Relaxed structures from a DFT study of these cases:
- the reaction O-H* + SiMe3(NEt2) → O-SiMe3* + HNEt2 (SiMe3(NEt2) = (diethylamino)trimethylsilane) on amorphous HfO2 with 6.7 OH per nm²
- (diethylamino)trimethylsilane adsorbed on amorphous HfO2 with 6.7 OH per nm²
- the reaction SiMe3(NEt2) → SiMe3* + NEt2* (SiMe3(NEt2) = (diethylamino)trimethylsilane) on amorphous HfO2 with 6.7 OH per nm²

They can include metastable forms and reference structures, such as a clean host or a free molecule. Learned potentials proposed many of the starting structures, and made any amorphous part.

A slab (C3H22Hf28O63Si), relaxed in r2SCAN+rVV10 with the first 49 atoms held:
117
Lattice="11.0452 0 0 -0.3012 10.8186 0 0 0 35" pbc="T T F"
H 3.936 6.808 6
O 4.146 7.474 6.655
H 0.503 1.544 7.021
H 2.618 3.776 7.006
O 1.034 0.885 7.479
O 1.971 3.436 7.627
H 6.892 8.544 7.691
O 1.544 9.102 7.87
O 9.528 8.735 8.066
Hf 3.057 7.979 8.209
H 4.377 10.627 8.22
O 2.018 6.307 8.3
O 4.565 9.685 8.312
O 6.901 8.256 8.61
Hf -0.088 9.996 8.558
O 10.165 4.413 8.75
Hf 2.333 1.742 8.914
O 4.261 1.958 8.916
Hf 1.026 4.792 8.981
H 6.879 6.044 8.958
O 9.872 0.572 9.287
O 6.962 5.309 9.578
O 7.57 2.533 9.751
Hf 8.725 8.243 9.782
O 1.72 0.124 9.932
Hf 5.617 9.168 10.042
O 1.548 3.061 10.13
Hf 8.717 4.309 10.109
O 3.958 7.954 10.117
Hf 5.618 2.347 10.356
O 9.403 6.454 10.39
O 10.53 9.066 10.431
O 5.564 0.263 10.567
Hf 8.797 1.012 10.78
O 7.66 9.826 10.836
O 0.983 5.385 10.872
O 5.046 4.194 10.951
O 6.887 7.56 10.973
O 9.74 2.813 11.216
Hf 6.206 5.764 11.69
O 1.466 8.172 11.661
Hf 0.732 10.249 11.7
Hf -0.152 6.857 11.828
Hf 0.517 3.438 11.92
O 7.726 4.499 11.956
O 4.279 2.08 12.061
O 6.846 1.814 12.203
Hf 3.387 7.977 12.179
O 5.192 9.052 12.168
O 9.965 0.166 12.258
O 0.988 1.482 12.341
O 4.171 6.113 12.331
Hf 5.15 0.298 12.636
O 10.295 5.038 12.593
O 2.798 10.18 12.55
Hf 7.381 8.695 12.746
Hf 4.03 3.996 12.772
O 9.407 8.095 12.79
O 2.087 3.902 13.163
O 6.734 6.886 13.468
O 6.689 10.461 13.485
Hf 7.484 3.127 13.608
O 5.781 4.255 13.6
O 0.453 9.908 13.73
O 0.39 6.872 13.913
Hf 10.79 1.064 13.988
O -0.068 3.153 14.221
O 3.02 8.115 14.244
O 8.861 1.725 14.252
O 4.432 0.161 14.534
Hf 10.226 5.15 14.577
O 8.286 4.696 14.803
Hf 10.154 8.599 14.751
O 7.942 8.763 14.833
Hf 2.253 10.092 14.76
H 5.8 4.856 14.915
O 3.215 5.22 15.041
Hf 7.911 0.131 15.136
O 1.569 1.23 15.076
O 6.57 1.885 15.108
O 3.903 2.863 15.23
Hf 1.869 3.327 15.153
Hf 7.427 6.686 15.377
Hf 1.919 6.807 15.362
O 9.627 10.522 15.391
O 9.467 6.838 15.613
O 0.751 5.044 15.812
O 5.888 5.29 15.839
O 0.996 8.623 15.86
Hf 4.921 1.362 16.085
O 3.106 10.702 16.708
O 6.227 10.687 16.671
Hf 4.197 4.706 16.808
O 6.657 7.622 16.961
H 6.122 9.759 16.957
O 2.366 3.605 17.243
O 2.885 6.454 17.203
H 2.485 10.79 17.437
H 1.68 4.195 17.58
H 6.145 7.064 17.571
O 4.992 2.794 17.658
H 3.111 7.08 17.893
O 5.083 5.558 18.411
H 7.853 2.729 18.765
H 6.108 0.186 19.066
H 4.681 5.916 19.201
Si 5.447 2.602 19.259
H 7.234 4.301 19.294
H 4.394 0.354 19.476
C 7.185 3.227 19.474
C 5.392 0.77 19.644
H 3.245 3.525 19.932
C 4.216 3.409 20.419
H 7.558 3.023 20.481
H 5.624 0.626 20.703
H 4.546 4.388 20.768
H 4.064 2.78 21.3

A slab (C3H22Hf28O63Si), relaxed in r2SCAN+rVV10 with the first 49 atoms held:
117
Lattice="11.0452 0 0 -0.3012 10.8186 0 0 0 35" pbc="T T F"
H 3.936 6.808 6
O 4.146 7.474 6.655
H 0.503 1.544 7.021
H 2.618 3.776 7.006
O 1.034 0.885 7.479
O 1.971 3.436 7.627
H 6.892 8.544 7.691
O 1.544 9.102 7.87
O 9.528 8.735 8.066
Hf 3.057 7.979 8.209
H 4.377 10.627 8.22
O 2.018 6.307 8.3
O 4.565 9.685 8.312
O 6.901 8.256 8.61
Hf -0.088 9.996 8.558
O 10.165 4.413 8.75
Hf 2.333 1.742 8.914
O 4.261 1.958 8.916
Hf 1.026 4.792 8.981
H 6.879 6.044 8.958
O 9.872 0.572 9.287
O 6.962 5.309 9.578
O 7.57 2.533 9.751
Hf 8.725 8.243 9.782
O 1.72 0.124 9.932
Hf 5.617 9.168 10.042
O 1.548 3.061 10.13
Hf 8.717 4.309 10.109
O 3.958 7.954 10.117
Hf 5.618 2.347 10.356
O 9.403 6.454 10.39
O 10.53 9.066 10.431
O 5.564 0.263 10.567
Hf 8.797 1.012 10.78
O 7.66 9.826 10.836
O 0.983 5.385 10.872
O 5.046 4.194 10.951
O 6.887 7.56 10.973
O 9.74 2.813 11.216
Hf 6.206 5.764 11.69
O 1.466 8.172 11.661
Hf 0.732 10.249 11.7
Hf -0.152 6.857 11.828
Hf 0.517 3.438 11.92
O 7.726 4.499 11.956
O 4.279 2.08 12.061
O 6.846 1.814 12.203
Hf 3.387 7.977 12.179
O 5.192 9.052 12.168
O 9.961 0.163 12.26
O 0.983 1.479 12.339
O 4.174 6.114 12.33
O 2.799 10.178 12.55
Hf 5.148 0.299 12.635
O 10.298 5.038 12.594
Hf 7.383 8.698 12.744
Hf 4.028 4.003 12.768
O 9.407 8.092 12.789
O 2.089 3.88 13.159
O 6.733 6.885 13.467
O 6.686 10.461 13.486
Hf 7.486 3.126 13.607
O 5.778 4.245 13.602
O 0.453 9.906 13.73
O 0.391 6.873 13.918
Hf 10.791 1.063 13.989
O -0.07 3.155 14.227
O 3.02 8.112 14.244
O 8.861 1.724 14.251
O 4.428 0.171 14.535
Hf 10.227 5.154 14.579
O 8.286 4.697 14.8
Hf 10.157 8.595 14.751
O 7.945 8.765 14.829
Hf 2.253 10.089 14.76
H 5.812 4.843 14.92
O 3.211 5.206 15.017
Hf 7.914 0.128 15.136
O 1.573 1.229 15.07
O 6.575 1.884 15.118
Hf 1.864 3.326 15.156
O 3.911 2.867 15.278
Hf 7.417 6.689 15.373
Hf 1.929 6.805 15.376
O 9.631 10.52 15.393
O 9.458 6.838 15.618
O 0.751 5.048 15.816
O 5.896 5.277 15.844
O 0.996 8.621 15.861
Hf 4.932 1.346 16.096
O 3.107 10.689 16.708
O 6.235 10.677 16.675
Hf 4.19 4.669 16.791
O 6.61 7.648 16.93
H 6.134 9.746 16.954
O 2.352 3.582 17.241
O 2.936 6.434 17.179
H 2.491 10.749 17.443
H 6.017 7.144 17.511
H 1.683 4.163 17.622
O 4.995 2.762 17.695
H 3.178 6.915 17.974
O 4.951 5.592 18.429
H 5.739 5.263 18.866
H 7.484 3.452 19.093
H 4.613 0.048 19.169
H 6.361 0.271 19.197
Si 5.207 2.481 19.328
C 5.42 0.645 19.602
H 2.814 2.548 19.937
C 6.773 3.331 19.915
H 3.561 4.135 20.164
C 3.715 3.061 20.28
H 6.6 4.31 20.368
H 5.42 0.453 20.679
H 7.264 2.72 20.677
H 3.841 2.847 21.345

A slab (C7H33Hf28NO63Si), relaxed in r2SCAN+rVV10 with the first 49 atoms held:
133
Lattice="11.0452 0 0 -0.3012 10.8186 0 0 0 35" pbc="T T F"
H 3.936 6.808 6
O 4.146 7.474 6.655
H 0.503 1.544 7.021
H 2.618 3.776 7.006
O 1.034 0.885 7.479
O 1.971 3.436 7.627
H 6.892 8.544 7.691
O 1.544 9.102 7.87
O 9.528 8.735 8.066
Hf 3.057 7.979 8.209
H 4.377 10.627 8.22
O 2.018 6.307 8.3
O 4.565 9.685 8.312
O 6.901 8.256 8.61
Hf -0.088 9.996 8.558
O 10.165 4.413 8.75
Hf 2.333 1.742 8.914
O 4.261 1.958 8.916
Hf 1.026 4.792 8.981
H 6.879 6.044 8.958
O 9.872 0.572 9.287
O 6.962 5.309 9.578
O 7.57 2.533 9.751
Hf 8.725 8.243 9.782
O 1.72 0.124 9.932
Hf 5.617 9.168 10.042
O 1.548 3.061 10.13
Hf 8.717 4.309 10.109
O 3.958 7.954 10.117
Hf 5.618 2.347 10.356
O 9.403 6.454 10.39
O 10.53 9.066 10.431
O 5.564 0.263 10.567
Hf 8.797 1.012 10.78
O 7.66 9.826 10.836
O 0.983 5.385 10.872
O 5.046 4.194 10.951
O 6.887 7.56 10.973
O 9.74 2.813 11.216
Hf 6.206 5.764 11.69
O 1.466 8.172 11.661
Hf 0.732 10.249 11.7
Hf -0.152 6.857 11.828
Hf 0.517 3.438 11.92
O 7.726 4.499 11.956
O 4.279 2.08 12.061
O 6.846 1.814 12.203
Hf 3.387 7.977 12.179
O 5.192 9.052 12.168
O 9.938 0.167 12.269
O 0.962 1.473 12.339
O 4.183 6.115 12.346
O 2.791 10.188 12.538
Hf 5.145 0.301 12.637
O 10.294 5.035 12.583
Hf 4.043 3.999 12.815
O 9.399 8.101 12.816
Hf 7.378 8.679 12.756
O 2.093 3.862 13.132
O 6.771 6.853 13.46
O 6.703 10.447 13.495
Hf 7.476 3.12 13.599
O 5.796 4.281 13.669
O 0.442 9.911 13.724
O 0.427 6.861 13.888
Hf 10.76 1.06 13.986
O -0.07 3.161 14.222
O 3.032 8.132 14.229
O 8.847 1.737 14.309
O 4.428 0.139 14.527
Hf 10.299 5.158 14.564
O 8.318 4.737 14.774
Hf 10.19 8.603 14.751
Hf 2.245 10.105 14.756
O 7.871 8.688 14.913
H 5.788 4.997 14.972
O 3.198 5.164 14.96
O 1.541 1.221 15.053
O 6.543 1.861 15.058
Hf 1.869 3.311 15.132
Hf 7.855 0.125 15.169
O 3.9 2.845 15.194
Hf 7.539 6.613 15.341
Hf 2.009 6.815 15.38
O 9.584 10.492 15.376
O 9.541 6.827 15.59
O 0.797 5.069 15.833
O 0.99 8.622 15.843
O 5.887 5.455 15.899
Hf 4.917 1.338 16.089
O 6.136 10.681 16.674
O 3.046 10.768 16.681
Hf 4.17 4.685 16.779
O 3.278 6.692 16.994
H 5.757 9.826 17.077
O 2.386 3.523 17.191
H 8.142 4.431 17.258
H 3.908 7.424 17.32
H 8.36 9.055 17.26
H 2.463 10.794 17.445
O 5.157 2.873 17.504
N 7.443 7.2 17.596
H 1.733 3.993 17.719
H 6.475 7.603 17.679
H 10.285 7.469 17.756
O 5.024 8.52 17.817
H 9.474 5.316 18.026
C 8.305 8.328 18.071
C 8.458 4.945 18.17
H 5.284 2.952 18.454
C 7.481 6.048 18.548
C 9.708 7.972 18.53
H 6.474 5.638 18.601
H 2.067 8.909 18.589
O 4.437 5.04 18.728
H 10.232 8.895 18.784
H 7.772 8.821 18.892
H 8.479 4.198 18.967
H 4.381 0.637 19.053
H 4.09 5.844 19.12
Si 4.481 8.976 19.279
H 6.082 0.291 19.39
H 9.702 7.345 19.422
H 7.709 6.432 19.546
C 2.64 8.623 19.476
H 2.443 7.559 19.633
C 4.755 10.81 19.623
H 2.231 9.157 20.339
H 5.34 6.984 20.557
H 4.879 0.207 20.68
C 5.361 8.071 20.678
H 6.411 8.367 20.756
H 4.89 8.303 21.638
